Relaxed structures: Pa-3 PdAs2(100) on R-3m LaCuO2(01-12)

2 cells of PdAs2(100) on 3 of LaCuO2(01-12), with [010] along [01-1-1]; the film is strained by +0.7% and −4.4% in the plane and +1.5% along its normal. The learned potential PET-MAD placed the film on the substrate, for up to three pairs of terminations. DFT then relaxed up to 6 Å on each side of the interface, with the rest of the substrate held and the rest of the film rigid, and the same atoms of each slab alone.

The interface (32 As, 18 Cu, 18 La, 36 O and 16 Pd atoms), relaxed in r2SCAN+rVV10:
120
Lattice="0 6.0539 0 -11.4957 0 0 0 0 43.2" pbc="T T F"
O -11.492 4.649 7.289
O -7.66 4.649 7.289
O -3.828 4.649 7.289
La -9.576 5.849 7.773
La -5.744 5.849 7.773
La -1.912 5.849 7.773
Cu -11.489 2.964 7.864
Cu -7.657 2.964 7.864
Cu -3.825 2.964 7.864
O -11.491 1.242 8.368
O -7.659 1.242 8.368
O -3.827 1.242 8.368
O -9.575 5.856 10.123
O -5.743 5.856 10.123
O -1.911 5.856 10.123
La -7.663 1.182 10.766
La -3.832 1.182 10.766
La 0 1.182 10.766
Cu -9.576 4.185 10.792
Cu -5.744 4.185 10.792
Cu -1.912 4.185 10.792
O -9.579 2.508 11.437
O -5.747 2.508 11.437
O -1.915 2.508 11.437
O -7.664 1.064 13.2
O -3.832 1.064 13.2
O 0 1.064 13.2
La -9.58 2.416 13.858
La -5.748 2.416 13.858
La -1.916 2.416 13.858
Cu -7.664 5.443 13.858
Cu -3.832 5.443 13.858
Cu 0 5.443 13.858
O -7.664 3.768 14.515
O -3.832 3.768 14.515
O 0 3.768 14.515
O -9.58 2.276 16.289
O -5.748 2.276 16.289
O -1.916 2.276 16.289
Cu -9.58 0.602 16.947
Cu -5.748 0.602 16.947
Cu -1.916 0.602 16.947
La -7.664 3.629 16.947
La -3.832 3.629 16.947
La 0 3.629 16.947
O -9.58 4.981 17.605
O -5.748 4.981 17.605
O -1.916 4.981 17.605
O -7.697 3.533 19.409
O -3.801 3.552 19.408
O -0.006 3.611 19.412
La -9.584 4.995 20.025
La -5.76 4.965 19.98
La -1.913 4.997 20.03
Cu -7.668 1.892 20.177
Cu -3.835 1.906 20.152
Cu -0.002 1.988 20.184
O -7.663 0.203 20.844
O -3.849 0.214 20.806
O -11.494 0.323 20.855
O -5.761 4.425 22.235
O -9.698 4.74 22.381
O -1.81 4.803 22.419
Cu -5.786 2.712 22.874
Cu -9.618 3.039 23.023
Cu -1.918 3.101 23.01
La -11.475 0.018 23.216
La -7.602 5.647 23.203
La -3.934 5.748 23.159
O -5.796 1.004 23.521
O -2.337 1.448 23.714
O -9.228 1.377 23.755
As -11.289 3.476 25.183
As -5.524 3.532 25.32
As -8.471 1.956 25.409
As -2.501 1.994 25.507
Pd -6.194 1.206 25.982
Pd -9.099 4.206 26.05
Pd -3.324 4.221 26.073
Pd -0.39 1.226 26.204
As -3.981 0.451 26.686
As -6.856 4.931 26.707
As -1.063 4.939 26.652
As -9.716 0.417 26.751
As -6.871 1.878 28.32
As -9.779 3.481 28.385
As -4.037 3.482 28.383
As -1.143 1.954 28.468
Pd -9.115 1.168 29.08
Pd -3.387 1.179 29.087
Pd -6.274 4.21 29.083
Pd -0.508 4.24 29.109
As -5.63 0.449 29.802
As -11.359 0.483 29.838
As -8.508 4.904 29.825
As -2.756 4.921 29.813
As -8.5 1.907 31.394
As -2.752 1.907 31.394
As -11.371 3.475 31.389
As -5.624 3.475 31.389
Pd -6.266 1.184 32.122
Pd -0.518 1.184 32.122
Pd -9.14 4.201 32.123
Pd -3.392 4.201 32.123
As -9.77 0.456 32.839
As -4.023 0.456 32.839
As -6.896 4.925 32.837
As -1.149 4.925 32.837
As -6.843 1.865 34.538
As -1.095 1.865 34.538
As -9.724 3.518 34.536
As -3.976 3.518 34.536
Pd -9.134 1.138 35.093
Pd -3.386 1.138 35.093
Pd -6.267 4.246 35.091
Pd -0.519 4.246 35.091
As -11.319 0.385 35.949
As -5.571 0.385 35.949
As -8.451 4.994 35.948
As -2.704 4.994 35.948

The strained slab of Pa-3 PdAs2(100) alone (32 As and 16 Pd atoms), relaxed in r2SCAN+rVV10:
48
Lattice="0 6.0539 0 -11.4957 0 0 0 0 24" pbc="T T F"
As -8.366 1.979 6.673
As -2.618 1.979 6.673
As -11.24 3.458 6.672
As -5.492 3.458 6.672
Pd -6.192 1.231 7.565
Pd -0.445 1.231 7.565
Pd -9.066 4.206 7.565
Pd -3.318 4.206 7.565
As -9.653 0.536 8.096
As -3.905 0.536 8.096
As -6.778 4.901 8.095
As -1.03 4.901 8.095
As -6.919 1.921 9.772
As -1.171 1.921 9.772
As -9.792 3.515 9.772
As -4.044 3.515 9.772
Pd -9.15 1.192 10.486
Pd -3.403 1.192 10.486
Pd -6.277 4.244 10.484
Pd -0.529 4.244 10.484
As -11.388 0.487 11.213
As -5.64 0.487 11.213
As -8.514 4.949 11.213
As -2.766 4.949 11.213
As -8.5 1.933 12.795
As -2.752 1.933 12.795
As -11.372 3.501 12.79
As -5.624 3.501 12.79
Pd -6.266 1.21 13.523
Pd -0.518 1.21 13.523
Pd -9.14 4.227 13.524
Pd -3.393 4.227 13.524
As -9.771 0.482 14.24
As -4.023 0.482 14.24
As -6.896 4.95 14.238
As -1.149 4.95 14.238
As -6.843 1.891 15.938
As -1.095 1.891 15.938
As -9.724 3.543 15.937
As -3.976 3.543 15.937
Pd -9.134 1.164 16.493
Pd -3.386 1.164 16.493
Pd -6.267 4.272 16.492
Pd -0.519 4.272 16.492
As -11.319 0.411 17.35
As -5.571 0.411 17.35
As -8.451 5.019 17.349
As -2.704 5.019 17.349
